Relaxed structures: Pm-3m PrCd(110) on F-43m AlSb(110)

4 cells of PrCd(110) on 3 of AlSb(110), with [001] along [1-1-2]; the film is strained by −1.9% and −1.9% in the plane and +2.2% along its normal. The learned potential PET-MAD placed the film on the substrate, for up to three pairs of terminations. DFT then relaxed up to 6 Å on each side of the interface, with the rest of the substrate held and the rest of the film rigid, and the same atoms of each slab alone.

The interface (33 Al, 20 Cd, 20 Pr and 33 Sb atoms), relaxed in r2SCAN+rVV10:
106
Lattice="4.3594 6.1652 0 -8.7189 6.1652 0 0 0 50.4" pbc="T T F"
Sb -2.184 1.735 7.273
Sb -6.543 7.9 7.273
Sb -2.184 7.9 7.273
Al -0.007 0.486 8.083
Al -4.366 6.652 8.083
Al -0.007 6.652 8.083
Al -2.177 3.056 9.601
Al -6.537 9.221 9.601
Al -2.177 9.221 9.601
Sb -4.357 4.606 9.739
Sb 0.002 4.606 9.739
Sb -4.357 10.772 9.739
Al -0.001 0.02 11.899
Sb -2.178 1.57 11.854
Al -4.36 6.186 11.899
Al -0.001 6.186 11.899
Sb -6.538 7.736 11.854
Sb -2.178 7.736 11.854
Al -2.18 3.083 14.056
Al 2.18 3.083 14.056
Sb -4.359 4.624 14.056
Sb 0 4.624 14.056
Al -2.18 9.248 14.056
Sb -4.359 10.789 14.056
Al 0 0 16.236
Sb -2.18 1.541 16.236
Al -4.359 6.165 16.236
Al 0 6.165 16.236
Sb -6.539 7.707 16.236
Sb -2.18 7.707 16.236
Al -2.18 3.083 18.416
Al 2.18 3.083 18.416
Sb -4.359 4.624 18.416
Sb 0 4.624 18.416
Al -2.18 9.248 18.416
Sb -4.359 10.789 18.416
Al 0 0 20.595
Sb -2.18 1.541 20.595
Al -4.359 6.165 20.595
Al 0 6.165 20.595
Sb -6.539 7.707 20.595
Sb -2.18 7.707 20.595
Al -2.18 3.083 22.775
Al 2.18 3.083 22.775
Sb -4.359 4.624 22.775
Sb 0 4.624 22.775
Al -2.18 9.248 22.775
Sb -4.359 10.789 22.775
Sb -2.129 1.538 24.905
Al -4.393 6.2 24.909
Sb -2.181 7.674 24.929
Al 0.046 6.18 24.974
Sb -6.58 7.71 24.965
Al -4.363 12.281 24.98
Al -2.091 3.237 26.928
Sb -4.402 4.531 26.963
Al -2.28 9.227 27.079
Sb 0.103 4.732 27.25
Al -6.553 9.148 27.215
Sb -4.44 10.777 27.188
Sb -2.021 1.93 29.177
Sb -2.298 7.705 29.249
Al -4.225 5.729 29.283
Sb -6.507 7.417 29.332
Al 0.133 6.47 29.407
Al 4.18 5.983 29.523
Pr 0.405 3.581 30.956
Pr -1.805 10.017 31.474
Cd -2.936 4.172 31.726
Cd -5.08 10.415 31.76
Cd -1.046 6.527 31.935
Pr -4.347 7.236 31.867
Pr 2.1 7 31.98
Cd -7.617 6.794 32.141
Cd -0.852 2.724 34.342
Cd 0.825 5.273 34.395
Cd -5.638 5.367 34.423
Pr 0.169 8.511 34.457
Pr -6.334 8.623 34.51
Cd -3.05 8.887 34.457
Pr -2.373 5.616 34.554
Pr -4.542 11.812 34.694
Cd -3.276 4.014 37.286
Pr -0.006 4.014 37.286
Cd -7.636 7.097 37.286
Pr -4.366 7.097 37.286
Cd -1.096 7.097 37.286
Pr 2.173 7.097 37.286
Cd -5.456 10.18 37.286
Pr -2.186 10.18 37.286
Pr -2.185 5.546 40.001
Pr -6.545 8.628 40.001
Pr -0.005 8.628 40.001
Pr -4.365 11.711 40.001
Cd -1.091 2.474 40.38
Cd -5.45 5.556 40.38
Cd 1.089 5.556 40.38
Cd -3.271 8.639 40.38
Cd -3.261 4.006 42.716
Cd -7.621 7.088 42.716
Cd -1.082 7.088 42.716
Cd -5.441 10.171 42.716
Pr 0.009 4.005 43.091
Pr -4.351 7.088 43.091
Pr 2.188 7.088 43.091
Pr -2.171 10.171 43.091

The strained slab of Pm-3m PrCd(110) alone (20 Cd and 20 Pr atoms), relaxed in r2SCAN+rVV10:
40
Lattice="4.3594 6.1652 0 -8.7189 6.1652 0 0 0 25.6" pbc="T T F"
Pr 0.313 3.794 7.182
Pr -1.868 9.96 7.184
Cd -2.949 4.159 7.319
Cd -7.654 6.748 7.317
Cd -1.114 6.748 7.318
Cd -5.129 10.324 7.32
Pr -4.391 7.124 7.398
Pr 2.15 7.123 7.397
Cd -0.947 2.711 9.967
Cd -5.618 5.349 9.965
Cd 0.921 5.349 9.963
Pr -6.38 8.53 10.007
Pr 0.16 8.53 10.005
Cd -3.127 8.876 9.969
Pr -2.348 5.681 10.087
Pr -4.528 11.846 10.087
Cd -3.209 3.98 12.8
Pr 0.061 3.98 12.8
Cd -7.568 7.063 12.8
Pr -4.299 7.063 12.8
Cd -1.029 7.063 12.8
Pr 2.241 7.063 12.8
Cd -5.388 10.145 12.8
Pr -2.119 10.145 12.8
Pr -2.118 5.511 15.515
Pr -6.477 8.594 15.515
Pr 0.062 8.594 15.515
Pr -4.297 11.676 15.515
Cd -1.023 2.439 15.893
Cd -5.383 5.522 15.893
Cd 1.156 5.522 15.893
Cd -3.203 8.604 15.893
Cd -3.194 3.971 18.23
Cd -7.553 7.054 18.23
Cd -1.014 7.054 18.23
Cd -5.374 10.136 18.23
Pr 0.076 3.971 18.604
Pr -4.283 7.053 18.604
Pr 2.256 7.053 18.604
Pr -2.104 10.136 18.604
